Relaxed structures from a DFT study of dicobalt hexacarbonyl tert-butylacetylene adsorbed on amorphous InGaZnO4 with 6.9 OH per nm²

They can include metastable forms and reference structures, such as a clean host or a free molecule. Learned potentials proposed many of the starting structures, and made any amorphous part.

A slab (C12Co2Ga24H38In24O116Zn24), relaxed in r2SCAN+rVV10 with the first 98 atoms held:
240
Lattice="15.4868 0 0 -0.1021 15.0352 0 0 0 36" pbc="T T F"
H 13.029 4.179 5.038
H 4.184 5.554 5
H 5.234 11.696 5.038
H 11.877 13.072 5
O 13.683 4.069 5.732
H 7.177 4.803 5.737
O 5.889 11.587 5.732
H 14.87 12.321 5.737
O 4.207 5.426 5.95
O 11.899 12.943 5.95
O 13.053 0.759 6.05
O 5.259 8.277 6.05
H 0.749 6.621 6.134
H 8.441 14.139 6.134
O 7.815 4.482 6.381
O 0.02 12 6.381
H 9.416 5.014 6.561
H 1.622 12.531 6.561
Zn 7.619 2.545 6.902
Zn 15.311 10.063 6.902
O 5.814 2.281 7.016
Zn 14.177 5.475 7.03
O 0.263 6.619 6.963
O 13.507 9.799 7.016
Zn 6.383 12.993 7.03
O 7.955 14.137 6.963
In 13.474 2.422 7.124
Zn 4.81 3.884 7.088
Ga 4.793 6.894 7.071
In 5.679 9.94 7.124
Zn 12.502 11.401 7.088
Ga 12.486 14.412 7.071
O 10.194 4.968 7.162
O 2.399 12.485 7.162
O 9.234 1.816 7.442
O 1.44 9.334 7.442
O 5.685 5.521 8.051
O 12.799 6.346 8.114
O 13.377 13.039 8.051
O 5.005 13.863 8.114
O 3.44 1.095 8.243
Ga 9.948 3.357 8.173
Zn 7.566 5.383 8.236
O 11.132 8.613 8.243
Ga 2.154 10.875 8.173
Zn 15.258 12.901 8.236
O 14.334 3.949 8.269
O 6.54 11.467 8.269
O 11.721 3.012 8.376
O 3.424 4.023 8.447
H 2.582 4.517 8.396
In 10.544 6.698 8.402
O 3.55 7.158 8.45
O 3.927 10.53 8.376
O 11.116 11.54 8.447
H 10.275 12.035 8.396
In 2.75 14.216 8.402
O 11.243 14.675 8.45
In 5.529 0.868 8.578
In 1.426 7.387 8.645
In 13.221 8.385 8.578
In 9.118 14.905 8.645
O 13.867 1.059 8.787
O 6.073 8.577 8.787
O 8.496 6.919 8.881
O 0.701 14.437 8.881
O 8.463 3.826 9.243
O 0.668 11.343 9.243
O 7.379 0.467 9.582
In 12.734 4.636 9.6
O 1.461 5.46 9.619
O 15.071 7.985 9.582
In 4.939 12.153 9.6
O 9.153 12.978 9.619
Ga 15.463 0.855 9.681
O 1.015 2.371 9.734
Zn 0.083 4.048 9.749
Ga 7.668 8.373 9.681
O 8.707 9.889 9.734
Zn 7.775 11.566 9.749
In 12.019 1.399 9.783
In 4.501 5.53 9.838
In 4.225 8.917 9.783
In 12.194 13.047 9.838
In 3.087 2.375 9.89
In 10.779 9.893 9.89
O 10.985 5.633 10.12
O 3.19 13.151 10.12
O 5.166 2.21 10.183
O 12.858 9.728 10.183
O 9.916 1.225 10.385
Zn 8.12 2.108 10.381
O 2.121 8.743 10.385
Zn 0.326 9.626 10.381
Zn 7.973 4.783 10.968
O 14.294 5.046 10.964
Zn 0.179 12.3 10.968
O 6.499 12.564 10.964
O 6.31 5.73 10.879
O 14.006 13.248 10.874
O 12.496 2.998 10.974
O 4.695 10.517 10.972
O 2.74 0.628 11.11
O 10.436 8.145 11.11
O 3.533 4.283 11.21
O 11.229 11.799 11.211
Zn 14.95 6.874 11.292
Zn 7.162 14.388 11.288
Ga 1.906 5.075 11.437
O 4.289 7.417 11.441
Ga 9.603 12.593 11.435
O 11.986 14.934 11.438
O 15.102 0.852 11.523
O 7.303 8.368 11.52
O 7.456 2.981 11.902
Ga 10.603 6.367 11.862
O 15.142 10.497 11.901
Ga 2.806 13.887 11.863
Ga 10.365 0.486 12.087
Ga 6.082 7.103 12.079
Ga 2.564 8.003 12.084
Ga 13.781 14.618 12.077
O 0.899 3.71 12.196
O 1.34 6.644 12.213
O 8.598 11.224 12.189
O 9.039 14.161 12.214
In 5.43 2.308 12.278
O 9.208 5.161 12.324
In 13.116 9.831 12.28
O 1.417 12.674 12.327
In 1.463 1.625 12.445
In 9.148 9.138 12.435
In 13.274 3.887 12.602
In 5.462 11.408 12.602
O 6.274 0.36 12.656
O 13.952 7.878 12.66
O 12.039 5.616 12.88
O 4.244 13.148 12.885
Zn 8.931 3.356 13.148
O 10.219 1.95 13.177
O 2.412 9.458 13.181
Zn 1.128 10.868 13.15
O 9.8 7.347 13.447
O 2 14.868 13.45
O 3.521 2.254 13.516
O 11.2 9.784 13.525
O 5.539 3.809 13.843
Ga 13.339 6.572 13.765
O 6.661 6.943 13.822
O 13.218 11.344 13.835
Ga 5.566 14.087 13.761
O 14.355 14.449 13.82
Ga 0.581 4.106 14.003
O 14.477 5.054 14.033
Ga 8.27 11.616 13.993
O 6.685 12.562 14.008
O 13.066 2.412 14.098
O 5.25 9.911 14.07
Zn 8.505 6.102 14.177
Zn 0.715 13.611 14.186
H 6.398 3.935 14.298
H 14.08 11.466 14.288
O 0.682 2.283 14.441
O 8.364 9.792 14.432
O 11.416 14.931 14.448
O 2.198 4.738 14.538
O 3.718 7.408 14.471
O 9.876 12.258 14.543
Ga 11.423 1.735 14.564
Ga 3.614 9.248 14.572
Zn 14.562 1.322 14.712
O 8.146 4.236 14.739
Zn 6.74 8.858 14.719
Ga 11.552 11.24 14.749
O 0.325 11.745 14.731
Ga 3.868 3.701 14.753
In 2.878 0.79 15.091
In 10.529 8.342 15.086
Zn 5.443 6.444 15.229
Zn 13.127 13.968 15.233
O 12.469 7.292 15.262
O 4.731 14.81 15.275
Ga 2.743 6.217 15.514
Ga 10.414 13.759 15.492
H 8.553 3.957 15.568
H 0.717 11.464 15.567
H 5.418 0.26 15.869
O 4.262 5.169 15.943
H 13.048 7.74 15.89
O 11.928 12.705 15.945
O 9.12 7.073 15.992
O 1.416 14.504 15.992
O 10.643 2.373 16.082
O 2.813 9.847 16.089
O 3.676 2.398 16.184
O 11.351 9.941 16.186
O 14.148 0.31 16.325
O 6.335 7.841 16.346
H 8.372 7.444 16.483
O 9.165 14.514 16.517
H 11.227 2.959 16.573
H 13.331 3.52 16.632
O 1.537 6.954 16.612
H 3.32 10.514 16.558
H 0.733 14.848 16.581
H 9.512 0.398 16.689
H 1.711 7.903 16.684
H 13.663 0.771 17.015
H 3.266 2.772 16.971
H 5.81 8.241 17.044
H 11.052 10.31 17.021
H 10.76 5.151 17.175
O 1.696 4.098 17.637
C 13.391 3.677 17.702
O 14.182 7.45 17.658
H 11.6 6.493 17.954
C 0.681 4.403 18.067
C 10.905 5.669 18.125
C 14.343 6.392 18.065
H 9.943 6.094 18.413
H 10.265 2.991 18.526
O 0.808 1.213 18.618
C 12.724 4.145 18.77
Co 14.576 4.804 18.757
O 11.825 0.427 18.903
C 15.293 1.71 18.858
C 12.584 1.272 19.036
C 11.414 4.725 19.221
Co 13.769 2.549 19.255
C 10.392 3.596 19.425
H 9.424 4.034 19.677
H 10.692 2.941 20.245
C 14.885 5.308 20.436
H 12.234 6.354 20.405
C 11.572 5.496 20.532
H 10.598 5.863 20.863
C 13.729 2.636 21.034
H 11.979 4.86 21.32
O 15.092 5.629 21.513
O 13.684 2.684 22.174

A slab (C12Co2Ga24H38In24O116Zn24), relaxed in r2SCAN+rVV10 with the first 98 atoms held:
240
Lattice="15.4868 0 0 -0.1021 15.0352 0 0 0 36" pbc="T T F"
H 13.029 4.179 5.038
H 4.184 5.554 5
H 5.234 11.696 5.038
H 11.877 13.072 5
O 13.683 4.069 5.732
H 7.177 4.803 5.737
O 5.889 11.587 5.732
H 14.87 12.321 5.737
O 4.207 5.426 5.95
O 11.899 12.943 5.95
O 13.053 0.759 6.05
O 5.259 8.277 6.05
H 0.749 6.621 6.134
H 8.441 14.139 6.134
O 7.815 4.482 6.381
O 0.02 12 6.381
H 9.416 5.014 6.561
H 1.622 12.531 6.561
Zn 7.619 2.545 6.902
Zn 15.311 10.063 6.902
O 5.814 2.281 7.016
Zn 14.177 5.475 7.03
O 0.263 6.619 6.963
O 13.507 9.799 7.016
Zn 6.383 12.993 7.03
O 7.955 14.137 6.963
In 13.474 2.422 7.124
Zn 4.81 3.884 7.088
Ga 4.793 6.894 7.071
In 5.679 9.94 7.124
Zn 12.502 11.401 7.088
Ga 12.486 14.412 7.071
O 10.194 4.968 7.162
O 2.399 12.485 7.162
O 9.234 1.816 7.442
O 1.44 9.334 7.442
O 5.685 5.521 8.051
O 12.799 6.346 8.114
O 13.377 13.039 8.051
O 5.005 13.863 8.114
O 3.44 1.095 8.243
Ga 9.948 3.357 8.173
Zn 7.566 5.383 8.236
O 11.132 8.613 8.243
Ga 2.154 10.875 8.173
Zn 15.258 12.901 8.236
O 14.334 3.949 8.269
O 6.54 11.467 8.269
O 11.721 3.012 8.376
O 3.424 4.023 8.447
H 2.582 4.517 8.396
In 10.544 6.698 8.402
O 3.55 7.158 8.45
O 3.927 10.53 8.376
O 11.116 11.54 8.447
H 10.275 12.035 8.396
In 2.75 14.216 8.402
O 11.243 14.675 8.45
In 5.529 0.868 8.578
In 1.426 7.387 8.645
In 13.221 8.385 8.578
In 9.118 14.905 8.645
O 13.867 1.059 8.787
O 6.073 8.577 8.787
O 8.496 6.919 8.881
O 0.701 14.437 8.881
O 8.463 3.826 9.243
O 0.668 11.343 9.243
O 7.379 0.467 9.582
In 12.734 4.636 9.6
O 1.461 5.46 9.619
O 15.071 7.985 9.582
In 4.939 12.153 9.6
O 9.153 12.978 9.619
Ga 15.463 0.855 9.681
O 1.015 2.371 9.734
Zn 0.083 4.048 9.749
Ga 7.668 8.373 9.681
O 8.707 9.889 9.734
Zn 7.775 11.566 9.749
In 12.019 1.399 9.783
In 4.501 5.53 9.838
In 4.225 8.917 9.783
In 12.194 13.047 9.838
In 3.087 2.375 9.89
In 10.779 9.893 9.89
O 10.985 5.633 10.12
O 3.19 13.151 10.12
O 5.166 2.21 10.183
O 12.858 9.728 10.183
O 9.916 1.225 10.385
Zn 8.12 2.108 10.381
O 2.121 8.743 10.385
Zn 0.326 9.626 10.381
Zn 7.973 4.783 10.968
O 14.294 5.046 10.964
Zn 0.179 12.3 10.968
O 6.499 12.564 10.964
O 6.31 5.733 10.881
O 14.005 13.246 10.876
O 12.492 3 10.972
O 4.694 10.517 10.972
O 2.745 0.627 11.116
O 10.434 8.146 11.113
O 3.537 4.28 11.21
O 11.23 11.801 11.212
Zn 14.951 6.869 11.29
Zn 7.16 14.39 11.293
Ga 1.909 5.07 11.436
Ga 9.602 12.593 11.435
O 11.986 14.933 11.439
O 15.103 0.849 11.522
O 4.285 7.416 11.457
O 7.304 8.364 11.523
O 7.452 2.98 11.901
Ga 10.601 6.366 11.864
O 15.14 10.498 11.9
Ga 2.81 13.883 11.864
Ga 10.364 0.485 12.084
Ga 6.085 7.101 12.091
Ga 2.554 8.004 12.07
Ga 13.782 14.617 12.08
O 0.906 3.703 12.191
O 1.344 6.637 12.215
O 8.599 11.227 12.194
O 9.038 14.161 12.214
In 5.427 2.308 12.281
O 9.211 5.155 12.325
In 13.117 9.822 12.282
O 1.419 12.672 12.323
In 1.462 1.617 12.446
In 9.149 9.139 12.443
In 13.262 3.888 12.604
In 5.477 11.406 12.599
O 6.267 0.359 12.661
O 13.967 7.877 12.662
O 12.042 5.629 12.887
O 4.247 13.14 12.883
Zn 1.127 10.867 13.144
O 10.211 1.94 13.179
Zn 8.926 3.35 13.151
O 2.398 9.44 13.177
O 9.787 7.344 13.447
O 3.52 2.25 13.53
O 11.209 9.775 13.516
O 2.003 14.859 13.456
O 5.53 3.823 13.836
Ga 13.361 6.567 13.768
O 6.644 6.935 13.84
Ga 5.558 14.085 13.766
O 14.367 14.439 13.819
O 13.238 11.304 13.874
Ga 0.587 4.102 13.997
O 14.485 5.045 14.01
Ga 8.272 11.616 14.001
O 6.689 12.568 14.012
O 13.053 2.384 14.066
O 5.259 9.905 14.058
Zn 8.501 6.094 14.191
Zn 0.727 13.597 14.191
H 6.39 3.951 14.29
H 14.093 11.421 14.335
O 0.682 2.278 14.436
O 8.361 9.792 14.43
O 2.206 4.745 14.523
O 11.421 14.923 14.461
Ga 11.413 1.731 14.571
O 3.721 7.477 14.635
Ga 3.601 9.311 14.576
O 9.882 12.252 14.556
Zn 14.548 1.336 14.712
O 8.128 4.226 14.734
Zn 6.741 8.853 14.727
Ga 3.868 3.711 14.751
Ga 11.549 11.221 14.757
O 0.39 11.729 14.77
In 2.863 0.796 15.097
In 10.559 8.301 15.085
Zn 13.125 13.975 15.223
Zn 5.435 6.47 15.285
O 12.522 7.298 15.278
O 4.711 14.801 15.279
Ga 2.718 6.212 15.54
H 0.942 11.431 15.509
Ga 10.425 13.748 15.509
H 8.538 3.949 15.562
H 5.397 0.225 15.893
H 13.102 7.789 15.872
O 2.765 10.166 15.949
O 4.245 5.17 15.962
O 9.189 7.002 16.005
O 11.947 12.693 15.951
O 1.387 14.543 16.03
O 10.583 2.348 16.063
O 3.661 2.412 16.187
O 11.318 9.921 16.176
O 14.184 0.297 16.323
O 6.401 7.832 16.368
H 3.328 10.803 16.401
H 8.458 7.367 16.523
H 0.619 14.937 16.472
H 11.142 2.887 16.628
O 1.405 6.839 16.583
O 9.216 14.506 16.578
H 9.543 0.406 16.689
H 1.531 7.782 16.735
H 14.758 9.42 16.864
H 14.642 12.363 16.923
H 3.352 2.771 17.023
H 10.97 10.26 17.008
H 13.719 0.693 17.065
H 5.921 8.236 17.095
C 14.365 9.051 17.816
H 13.295 9.268 17.85
H 14.513 7.968 17.859
H 1.54 9.754 17.957
C 14.723 12.18 17.984
O 2.962 12.415 17.974
C 1.962 12.566 18.509
O 11.112 11.022 18.838
O 12.604 0.106 18.865
H 1.244 8.305 18.935
C 1.111 9.389 18.894
C 14.909 11.204 18.881
C 15.102 9.717 18.992
O 0.44 0.686 19.098
C 12.086 11.587 19.066
C 12.917 14.106 19.125
C 0.389 14.584 19.217
Co 0.453 12.812 19.359
Co 13.521 12.471 19.488
H 1.662 9.833 19.725
C 14.561 9.185 20.32
H 14.749 8.112 20.394
H 13.486 9.352 20.404
C 0.956 12.387 21.018
H 15.051 9.675 21.163
C 13.474 12.251 21.254
O 1.293 12.078 22.065
O 13.448 12.106 22.387

A slab (C12Co2Ga24H38In24O116Zn24), relaxed in r2SCAN+rVV10 with the first 98 atoms held:
240
Lattice="15.4868 0 0 -0.1021 15.0352 0 0 0 36" pbc="T T F"
H 13.029 4.179 5.038
H 4.184 5.554 5
H 5.234 11.696 5.038
H 11.877 13.072 5
O 13.683 4.069 5.732
H 7.177 4.803 5.737
O 5.889 11.587 5.732
H 14.87 12.321 5.737
O 4.207 5.426 5.95
O 11.899 12.943 5.95
O 13.053 0.759 6.05
O 5.259 8.277 6.05
H 0.749 6.621 6.134
H 8.441 14.139 6.134
O 7.815 4.482 6.381
O 0.02 12 6.381
H 9.416 5.014 6.561
H 1.622 12.531 6.561
Zn 7.619 2.545 6.902
Zn 15.311 10.063 6.902
O 5.814 2.281 7.016
Zn 14.177 5.475 7.03
O 0.263 6.619 6.963
O 13.507 9.799 7.016
Zn 6.383 12.993 7.03
O 7.955 14.137 6.963
In 13.474 2.422 7.124
Zn 4.81 3.884 7.088
Ga 4.793 6.894 7.071
In 5.679 9.94 7.124
Zn 12.502 11.401 7.088
Ga 12.486 14.412 7.071
O 10.194 4.968 7.162
O 2.399 12.485 7.162
O 9.234 1.816 7.442
O 1.44 9.334 7.442
O 5.685 5.521 8.051
O 12.799 6.346 8.114
O 13.377 13.039 8.051
O 5.005 13.863 8.114
O 3.44 1.095 8.243
Ga 9.948 3.357 8.173
Zn 7.566 5.383 8.236
O 11.132 8.613 8.243
Ga 2.154 10.875 8.173
Zn 15.258 12.901 8.236
O 14.334 3.949 8.269
O 6.54 11.467 8.269
O 11.721 3.012 8.376
O 3.424 4.023 8.447
H 2.582 4.517 8.396
In 10.544 6.698 8.402
O 3.55 7.158 8.45
O 3.927 10.53 8.376
O 11.116 11.54 8.447
H 10.275 12.035 8.396
In 2.75 14.216 8.402
O 11.243 14.675 8.45
In 5.529 0.868 8.578
In 1.426 7.387 8.645
In 13.221 8.385 8.578
In 9.118 14.905 8.645
O 13.867 1.059 8.787
O 6.073 8.577 8.787
O 8.496 6.919 8.881
O 0.701 14.437 8.881
O 8.463 3.826 9.243
O 0.668 11.343 9.243
O 7.379 0.467 9.582
In 12.734 4.636 9.6
O 1.461 5.46 9.619
O 15.071 7.985 9.582
In 4.939 12.153 9.6
O 9.153 12.978 9.619
Ga 15.463 0.855 9.681
O 1.015 2.371 9.734
Zn 0.083 4.048 9.749
Ga 7.668 8.373 9.681
O 8.707 9.889 9.734
Zn 7.775 11.566 9.749
In 12.019 1.399 9.783
In 4.501 5.53 9.838
In 4.225 8.917 9.783
In 12.194 13.047 9.838
In 3.087 2.375 9.89
In 10.779 9.893 9.89
O 10.985 5.633 10.12
O 3.19 13.151 10.12
O 5.166 2.21 10.183
O 12.858 9.728 10.183
O 9.916 1.225 10.385
Zn 8.12 2.108 10.381
O 2.121 8.743 10.385
Zn 0.326 9.626 10.381
Zn 7.973 4.783 10.968
O 14.294 5.046 10.964
Zn 0.179 12.3 10.968
O 6.499 12.564 10.964
O 6.311 5.729 10.88
O 14.008 13.251 10.867
O 12.498 2.997 10.975
O 4.696 10.518 10.972
O 2.74 0.628 11.113
O 10.434 8.143 11.113
O 3.532 4.281 11.211
O 11.227 11.8 11.21
Zn 14.953 6.874 11.29
Zn 7.157 14.389 11.29
Ga 1.905 5.072 11.439
O 4.293 7.416 11.436
Ga 9.598 12.589 11.436
O 11.984 14.93 11.437
O 15.098 0.857 11.519
O 7.308 8.368 11.522
O 7.452 2.981 11.901
Ga 10.602 6.367 11.864
O 15.142 10.498 11.901
Ga 2.806 13.886 11.863
Ga 10.361 0.481 12.077
Ga 6.088 7.103 12.081
Ga 2.57 8 12.085
Ga 13.781 14.62 12.07
O 0.897 3.707 12.199
O 1.341 6.644 12.212
O 8.595 11.223 12.195
O 9.035 14.159 12.213
In 5.426 2.31 12.28
O 9.211 5.158 12.326
In 13.112 9.834 12.277
O 1.417 12.673 12.327
In 1.456 1.622 12.444
In 9.154 9.138 12.447
In 13.272 3.889 12.603
In 5.469 11.408 12.602
O 6.267 0.361 12.658
O 13.958 7.881 12.658
O 12.04 5.621 12.886
O 4.242 13.145 12.886
Zn 1.128 10.866 13.149
O 10.216 1.946 13.158
Zn 8.923 3.35 13.152
O 2.417 9.461 13.177
O 3.511 2.256 13.524
O 9.799 7.347 13.458
O 11.201 9.78 13.513
O 1.999 14.868 13.451
Ga 13.349 6.574 13.762
O 6.672 6.937 13.823
O 13.207 11.375 13.809
Ga 5.556 14.089 13.765
O 14.362 14.455 13.807
O 5.533 3.802 13.852
Ga 0.577 4.097 14.007
O 14.476 5.05 14.035
Ga 8.268 11.619 14
O 6.683 12.569 14.013
O 13.057 2.417 14.106
O 5.264 9.91 14.07
Zn 8.516 6.087 14.188
Zn 0.721 13.608 14.184
H 6.395 3.929 14.304
H 14.067 11.473 14.272
O 0.666 2.274 14.445
O 3.729 7.401 14.43
O 8.369 9.795 14.442
O 2.191 4.746 14.53
O 9.875 12.275 14.538
O 11.428 14.944 14.472
Ga 11.408 1.747 14.555
Ga 3.629 9.241 14.559
Zn 14.535 1.322 14.727
O 8.129 4.224 14.738
Zn 6.751 8.851 14.728
Ga 11.542 11.245 14.731
O 0.317 11.746 14.727
Ga 3.857 3.708 14.753
In 2.856 0.801 15.095
In 10.556 8.315 15.1
Zn 5.45 6.432 15.223
Zn 13.141 13.931 15.201
O 12.511 7.296 15.276
O 4.715 14.823 15.274
Ga 2.742 6.233 15.49
Ga 10.425 13.764 15.505
H 8.541 3.937 15.563
H 0.695 11.466 15.569
H 13.09 7.847 15.819
H 5.404 0.263 15.873
O 4.249 5.177 15.941
O 11.933 12.7 15.943
O 10.543 2.414 16.011
O 9.195 6.994 16.015
O 1.406 14.512 16.013
O 2.823 9.814 16.086
O 11.371 9.943 16.137
O 3.621 2.423 16.199
O 14.204 0.231 16.32
O 6.35 7.818 16.342
H 11.078 3.012 16.539
H 8.462 7.353 16.535
H 0.648 14.866 16.5
H 9.515 0.439 16.648
H 12.975 4.299 16.606
O 1.564 7.019 16.581
H 1.77 7.964 16.636
H 3.333 10.463 16.577
O 9.218 14.53 16.573
H 3.202 2.812 16.974
H 11.188 10.236 17.033
H 13.733 0.572 17.083
H 5.841 8.21 17.057
O 1.219 4.225 17.533
O 14.382 8.063 17.521
C 13.052 4.44 17.677
H 12.264 1.54 17.787
H 14.957 1.967 18.043
C 0.307 4.72 18.017
C 14.413 7.023 17.997
O 11.229 7.99 18.233
O 9.355 4.089 18.425
C 11.51 6.912 18.497
C 10.381 4.531 18.668
Co 14.356 5.403 18.741
C 12.261 1.536 18.881
C 13.214 3.806 18.851
Co 11.927 5.275 19.034
C 14.749 1.895 19.112
H 12.389 0.51 19.233
H 11.269 1.872 19.189
H 14.822 0.846 19.408
C 13.356 2.442 19.464
H 0.035 2.453 19.644
C 14.88 5.608 20.433
C 11.849 5.423 20.81
C 13.213 2.476 20.985
H 12.206 2.775 21.277
H 13.402 1.482 21.395
H 13.925 3.169 21.434
O 15.219 5.728 21.518
O 11.803 5.541 21.945

A slab (C12Co2Ga24H38In24O116Zn24), relaxed in r2SCAN+rVV10 with the first 98 atoms held:
240
Lattice="15.4868 0 0 -0.1021 15.0352 0 0 0 36" pbc="T T F"
H 13.029 4.179 5.038
H 4.184 5.554 5
H 5.234 11.696 5.038
H 11.877 13.072 5
O 13.683 4.069 5.732
H 7.177 4.803 5.737
O 5.889 11.587 5.732
H 14.87 12.321 5.737
O 4.207 5.426 5.95
O 11.899 12.943 5.95
O 13.053 0.759 6.05
O 5.259 8.277 6.05
H 0.749 6.621 6.134
H 8.441 14.139 6.134
O 7.815 4.482 6.381
O 0.02 12 6.381
H 9.416 5.014 6.561
H 1.622 12.531 6.561
Zn 7.619 2.545 6.902
Zn 15.311 10.063 6.902
O 5.814 2.281 7.016
Zn 14.177 5.475 7.03
O 0.263 6.619 6.963
O 13.507 9.799 7.016
Zn 6.383 12.993 7.03
O 7.955 14.137 6.963
In 13.474 2.422 7.124
Zn 4.81 3.884 7.088
Ga 4.793 6.894 7.071
In 5.679 9.94 7.124
Zn 12.502 11.401 7.088
Ga 12.486 14.412 7.071
O 10.194 4.968 7.162
O 2.399 12.485 7.162
O 9.234 1.816 7.442
O 1.44 9.334 7.442
O 5.685 5.521 8.051
O 12.799 6.346 8.114
O 13.377 13.039 8.051
O 5.005 13.863 8.114
O 3.44 1.095 8.243
Ga 9.948 3.357 8.173
Zn 7.566 5.383 8.236
O 11.132 8.613 8.243
Ga 2.154 10.875 8.173
Zn 15.258 12.901 8.236
O 14.334 3.949 8.269
O 6.54 11.467 8.269
O 11.721 3.012 8.376
O 3.424 4.023 8.447
H 2.582 4.517 8.396
In 10.544 6.698 8.402
O 3.55 7.158 8.45
O 3.927 10.53 8.376
O 11.116 11.54 8.447
H 10.275 12.035 8.396
In 2.75 14.216 8.402
O 11.243 14.675 8.45
In 5.529 0.868 8.578
In 1.426 7.387 8.645
In 13.221 8.385 8.578
In 9.118 14.905 8.645
O 13.867 1.059 8.787
O 6.073 8.577 8.787
O 8.496 6.919 8.881
O 0.701 14.437 8.881
O 8.463 3.826 9.243
O 0.668 11.343 9.243
O 7.379 0.467 9.582
In 12.734 4.636 9.6
O 1.461 5.46 9.619
O 15.071 7.985 9.582
In 4.939 12.153 9.6
O 9.153 12.978 9.619
Ga 15.463 0.855 9.681
O 1.015 2.371 9.734
Zn 0.083 4.048 9.749
Ga 7.668 8.373 9.681
O 8.707 9.889 9.734
Zn 7.775 11.566 9.749
In 12.019 1.399 9.783
In 4.501 5.53 9.838
In 4.225 8.917 9.783
In 12.194 13.047 9.838
In 3.087 2.375 9.89
In 10.779 9.893 9.89
O 10.985 5.633 10.12
O 3.19 13.151 10.12
O 5.166 2.21 10.183
O 12.858 9.728 10.183
O 9.916 1.225 10.385
Zn 8.12 2.108 10.381
O 2.121 8.743 10.385
Zn 0.326 9.626 10.381
Zn 7.973 4.783 10.968
O 14.294 5.046 10.964
Zn 0.179 12.3 10.968
O 6.499 12.564 10.964
O 6.311 5.729 10.879
O 14.004 13.242 10.881
O 12.494 3 10.972
O 4.696 10.518 10.97
O 2.741 0.629 11.113
O 10.437 8.148 11.113
O 3.533 4.28 11.211
O 11.228 11.799 11.215
Zn 14.954 6.875 11.292
Zn 7.159 14.389 11.29
Ga 1.906 5.073 11.437
O 4.293 7.415 11.431
Ga 9.599 12.59 11.433
O 11.991 14.928 11.415
O 15.1 0.85 11.52
O 7.307 8.366 11.521
O 7.449 2.982 11.9
Ga 10.605 6.37 11.863
O 15.14 10.498 11.903
Ga 2.803 13.886 11.86
Ga 10.377 0.477 12.089
Ga 6.083 7.104 12.079
Ga 2.572 8.001 12.09
Ga 13.779 14.618 12.077
O 0.898 3.704 12.194
O 1.343 6.643 12.213
O 8.595 11.22 12.187
O 9.041 14.158 12.22
In 5.424 2.314 12.279
O 9.209 5.163 12.326
In 13.115 9.832 12.282
O 1.414 12.676 12.326
In 1.454 1.62 12.44
In 9.148 9.133 12.445
In 13.273 3.898 12.594
In 5.453 11.405 12.605
O 6.265 0.362 12.656
O 13.956 7.881 12.658
O 12.042 5.628 12.885
O 4.238 13.144 12.877
Zn 8.922 3.353 13.145
O 10.222 1.962 13.155
O 2.419 9.47 13.173
Zn 1.126 10.87 13.15
O 3.51 2.262 13.526
O 9.804 7.35 13.45
O 11.2 9.777 13.533
O 2 14.867 13.452
O 5.526 3.824 13.837
Ga 13.354 6.574 13.767
O 6.664 6.937 13.821
Ga 5.545 14.092 13.758
O 14.37 14.455 13.818
O 13.217 11.331 13.861
Ga 0.573 4.096 14
O 14.482 5.054 14.013
Ga 8.242 11.606 13.982
O 6.67 12.57 14.02
O 13.08 2.402 14.066
O 5.262 9.906 14.071
Zn 8.503 6.094 14.169
Zn 0.724 13.607 14.185
H 6.39 3.943 14.29
H 14.08 11.448 14.315
O 11.436 14.92 14.303
O 0.68 2.272 14.445
O 3.72 7.402 14.406
O 8.353 9.791 14.438
Ga 11.445 1.728 14.517
O 2.182 4.734 14.541
Ga 3.622 9.245 14.561
O 9.843 12.243 14.558
Zn 14.552 1.327 14.737
Ga 3.858 3.718 14.749
O 8.117 4.224 14.726
Zn 6.743 8.844 14.749
O 0.341 11.746 14.743
Ga 11.534 11.229 14.757
In 2.845 0.818 15.09
In 10.555 8.308 15.101
Zn 5.434 6.438 15.216
Zn 13.142 13.941 15.201
O 12.513 7.3 15.279
O 4.687 14.817 15.258
Ga 10.418 13.798 15.371
Ga 2.72 6.246 15.47
H 8.509 3.959 15.565
H 0.761 11.467 15.566
H 5.371 0.208 15.897
O 4.231 5.189 15.939
H 13.099 7.756 15.894
O 11.898 12.733 15.916
O 9.181 6.981 15.968
O 1.378 14.549 16.01
O 10.629 2.246 16.06
O 2.801 9.833 16.071
O 3.659 2.422 16.193
O 11.31 9.945 16.192
O 14.1 0.297 16.336
H 9.61 0.569 16.426
O 6.311 7.821 16.355
O 9.22 14.677 16.367
O 1.497 7.021 16.51
H 0.65 14.896 16.544
H 11.166 2.807 16.625
H 8.514 7.293 16.591
H 1.726 7.956 16.614
H 3.391 10.298 16.67
H 3.325 2.8 17.012
H 5.752 8.234 17.019
H 10.978 10.295 17.024
H 8.942 12.08 16.962
H 13.572 0.659 17.052
H 6.955 14.287 17.093
H 5.741 13.174 17.766
O 5.48 10.336 18.014
C 8.792 12.11 18.03
C 6.32 14.079 17.959
H 5.613 14.901 18.11
C 6.489 10.542 18.523
H 8.763 0.371 18.555
O 9.501 8.409 18.62
O 11.554 14.554 18.613
C 8.905 9.348 18.889
C 8.143 12.79 18.985
C 10.905 13.685 18.971
C 7.198 13.938 19.212
Co 8.024 10.843 19.287
C 8.106 0.197 19.406
O 12.072 10.31 19.421
H 7.415 1.039 19.493
C 11.248 11.1 19.473
Co 9.96 12.328 19.564
H 8.703 0.152 20.319
H 5.684 12.832 20.319
C 6.325 13.707 20.445
H 5.685 14.576 20.61
C 7.58 10.712 21.01
C 9.805 12.755 21.29
H 6.935 13.561 21.339
O 7.304 10.631 22.115
O 9.683 13.058 22.384
